Relaxed surfaces of Nd2IrAg (P21/m)

Miller indices refer to the conventional cell with roughly a = 5.8 Å, b = 4.4 Å, c = 7.8 Å, beta = 111.7°. A slab's termination, or an adsorbate's site, needn't be the most stable one. Unless it was free, the lattice is the bulk crystal's, which may come from another functional.

A (100) slab (6 Ag, 6 Ir and 12 Nd atoms), relaxed in PBEsol:
24
Lattice="4.5146 0 0 0 7.7781 0 0 0 29.5645" pbc="T T F"
Nd 1.129 2.676 7.939
Nd 1.129 6.839 7.885
Ag 3.386 4.737 8.252
Ir 3.386 0.86 8.66
Ir 1.129 4.769 10.09
Ag 1.129 0.866 10.372
Nd 3.386 6.594 10.73
Nd 3.386 2.944 10.891
Nd 1.129 4.799 13.183
Nd 1.129 1.114 13.385
Ag 3.386 6.793 13.836
Ir 3.386 2.992 13.9
Ag 1.129 3.099 15.728
Ir 1.129 6.899 15.665
Nd 3.386 0.999 16.18
Nd 3.386 5.092 16.382
Nd 1.129 6.947 18.674
Nd 1.129 3.297 18.835
Ag 3.386 1.247 19.192
Ir 3.386 5.122 19.475
Ir 1.129 1.253 20.904
Ag 1.129 5.155 21.313
Nd 3.386 7.216 21.626
Nd 3.386 3.052 21.68

A (10-1) slab (6 Ag, 6 Ir and 12 Nd atoms), relaxed in PBEsol:
24
Lattice="4.5146 0 0 0 7.8579 0 0 0 30.4471" pbc="T T F"
Ag 3.386 5.925 7.77
Nd 3.386 3.019 8.447
Nd 1.129 7.75 8.795
Ir 1.129 4.72 9.235
Ir 3.386 0.886 10.379
Nd 3.386 5.726 10.827
Nd 1.129 2.673 11.298
Ag 1.129 7.554 11.843
Ag 3.386 3.685 13.172
Nd 3.386 0.682 13.762
Nd 1.129 5.522 14.231
Ir 1.129 2.48 14.555
Ir 3.386 6.484 15.893
Nd 3.386 3.443 16.216
Nd 1.129 0.424 16.685
Ag 1.129 5.28 17.275
Ag 3.386 1.41 18.604
Nd 3.386 6.291 19.149
Nd 1.129 3.238 19.62
Ir 1.129 0.221 20.068
Ir 3.386 4.245 21.213
Nd 3.386 1.214 21.652
Nd 1.129 5.945 22
Ag 1.129 3.04 22.677

A (20-1) slab (8 Ag, 8 Ir and 16 Nd atoms), relaxed in PBEsol:
32
Lattice="4.5146 0 0 0 14.5041 0 0 0 27.5374" pbc="T T F"
Ag 3.386 5.853 7.877
Nd 1.129 7.913 8.211
Nd 3.386 3.328 9.469
Nd 1.129 11.237 9.472
Ir 1.129 5.223 9.61
Ir 3.386 9.289 9.557
Ag 3.386 12.988 10.471
Nd 1.129 0.548 10.843
Nd 3.386 6.673 10.827
Ag 1.129 8.716 11.186
Ir 3.386 2.042 12.008
Ir 1.129 12.359 12.242
Nd 1.129 4.046 12.275
Nd 3.386 10.411 12.377
Nd 3.386 13.879 13.426
Ag 1.129 1.439 13.768
Ag 3.386 5.684 13.77
Nd 1.129 7.748 14.111
Nd 1.129 11.217 15.16
Nd 3.386 3.078 15.262
Ir 3.386 9.268 15.295
Ir 1.129 5.082 15.53
Ag 3.386 12.911 16.351
Nd 1.129 0.451 16.711
Nd 3.386 6.575 16.694
Ag 1.129 8.639 17.066
Ir 3.386 1.9 17.928
Ir 1.129 12.339 17.981
Nd 1.129 3.795 18.069
Nd 3.386 10.39 18.065
Nd 3.386 13.714 19.326
Ag 1.129 1.27 19.661

A (001) slab (4 Ag, 4 Ir and 8 Nd atoms), relaxed in PBEsol:
16
Lattice="4.5146 0 0 0 5.8413 0 0 0 28.8902" pbc="T T F"
Nd 3.386 1.077 7.883
Ag 3.386 4.08 8.696
Ir 1.129 0.1 9.339
Nd 1.129 2.82 10.345
Nd 3.386 0.014 11.271
Ir 3.386 2.822 12.367
Ag 1.129 4.524 12.915
Nd 1.129 1.62 13.862
Nd 3.386 4.221 15.028
Ag 3.386 1.317 15.975
Ir 1.129 3.019 16.524
Nd 1.129 5.827 17.619
Nd 3.386 3.021 18.545
Ir 3.386 5.742 19.551
Ag 1.129 1.761 20.195
Nd 1.129 4.764 21.007
